Relaxed surfaces of Sr2PI (R-3m)

Miller indices refer to the conventional cell with roughly a = 4.4 Å, c = 23.5 Å. A slab's termination, or an adsorbate's site, needn't be the most stable one. Unless it was free, the lattice is the bulk crystal's, which may come from another functional.

A (0001) slab (4 I, 4 P and 8 Sr atoms), relaxed in r2SCAN:
16
Lattice="4.5304 0 0 0 7.847 0 0 0 31.0697" pbc="T T F"
I 0 0.135 7.868
Sr 2.265 6.68 10.015
Sr 0 2.494 10.193
P 0 5.226 11.514
P 2.265 1.311 11.732
Sr 2.265 3.982 13.097
Sr 0 7.792 13.183
I 0 2.643 15.522
I 2.265 6.512 15.548
Sr 2.265 1.363 17.887
Sr 0 5.173 17.973
P 0 7.844 19.338
P 2.265 3.929 19.555
Sr 2.265 6.661 20.877
Sr 0 2.474 21.055
I 2.265 1.173 23.201

A (0001) slab (2 I, 2 P and 4 Sr atoms), relaxed in r2SCAN with the first 3 atoms held:
8
Lattice="4.5304 0 0 -2.2652 3.9235 0 0 0 28.673" pbc="T T F"
I 0 0 13.138
Sr 0 2.616 15.535
P 2.265 1.308 17.056
Sr 0 0 7.825
P 0 2.616 9.251
Sr 2.265 1.308 10.885
Sr 0 0 18.905
I 0 2.616 20.841

A (10-14) slab (5 I, 5 P and 10 Sr atoms), relaxed in r2SCAN:
20
Lattice="4.5304 0 0 0 9.4208 0 0 0 28.9384" pbc="T T F"
I 2.265 2.89 7.819
Sr 0 5.646 7.871
P 2.265 7.519 8.017
Sr 0 0.105 8.19
Sr 2.265 7.794 10.997
P 0 0.369 11.197
I 0 5.054 11.234
Sr 2.265 2.351 11.421
Sr 0 0.553 14.211
P 2.265 2.532 14.469
I 2.265 7.242 14.469
Sr 0 4.51 14.728
Sr 2.265 2.712 17.517
I 0 0.01 17.704
P 0 4.695 17.741
Sr 2.265 6.691 17.942
Sr 0 4.958 20.748
P 2.265 6.965 20.922
I 2.265 2.173 21.12
Sr 0 8.838 21.068

A (10-17) slab (12 I, 12 P and 24 Sr atoms), relaxed in r2SCAN:
48
Lattice="9.0609 0 0 -2.2652 12.0497 0 0 0 30.7066" pbc="T T F"
I 6.796 11.721 7.664
Sr -0.118 9.341 8.713
Sr 4.65 9.341 8.714
P 2.263 7.468 9.028
P 6.799 7.345 9.178
Sr 0.032 5.558 9.46
Sr 4.499 5.57 9.477
I 2.292 2.992 10.195
I 6.763 2.986 10.183
Sr -0.003 0.436 11.086
Sr 4.533 0.476 11.273
P 0.01 10.52 11.495
P 4.521 10.515 11.497
Sr 2.263 8.549 11.829
Sr 6.798 8.533 11.922
I 0.017 5.965 12.856
I 4.514 5.972 12.866
Sr 6.797 3.411 13.743
Sr 2.265 3.416 13.786
P 0 1.439 14.027
P 4.531 1.433 14.095
Sr -0.018 11.512 14.347
Sr 4.549 11.511 14.348
I 2.263 8.941 15.335
I 6.798 8.945 15.372
Sr 0.018 6.374 16.36
Sr 4.512 6.374 16.358
P 6.796 4.402 16.611
P 2.265 4.397 16.68
Sr 0 2.419 16.92
Sr 4.53 2.424 16.964
I 4.547 11.913 17.841
I -0.017 11.92 17.851
Sr 2.263 9.352 18.785
Sr 6.798 9.337 18.878
P -0.01 7.365 19.212
P 4.54 7.371 19.209
Sr 6.793 5.359 19.433
Sr 2.268 5.4 19.621
I -0.027 2.844 20.512
I 4.564 2.85 20.524
Sr 2.233 0.277 21.246
Sr 6.827 0.265 21.23
P 2.262 10.541 21.529
P 6.798 10.417 21.678
Sr 0.118 8.544 21.993
Sr 4.411 8.545 21.993
I 2.265 6.165 23.043

A (1 0 -1 10) slab (7 I, 7 P and 14 Sr atoms), relaxed in r2SCAN:
28
Lattice="4.5304 0 0 0 15.2455 0 0 0 28.7627" pbc="T T F"
Sr 0 2.555 7.857
P 2.265 0.779 8.447
I 0 8.386 8.402
Sr 0 14.225 9.179
Sr 2.265 6.316 9.718
P 0 4.262 10.266
I 2.265 11.927 10.336
Sr 2.265 2.41 11.032
Sr 0 9.517 11.673
I 0 0.047 12.4
P 2.265 7.61 12.411
Sr 0 5.736 12.971
Sr 2.265 12.868 13.741
I 2.265 3.366 14.381
P 0 10.988 14.381
Sr 2.265 9.109 15.021
Sr 0 0.996 15.791
I 0 6.685 16.363
P 2.265 14.367 16.352
Sr 0 12.46 17.089
Sr 2.265 4.321 17.731
I 2.265 10.05 18.427
P 0 2.469 18.497
Sr 2.265 0.416 19.044
Sr 0 7.752 19.583
P 2.265 5.952 20.316
I 0 13.59 20.361
Sr 0 4.177 20.906
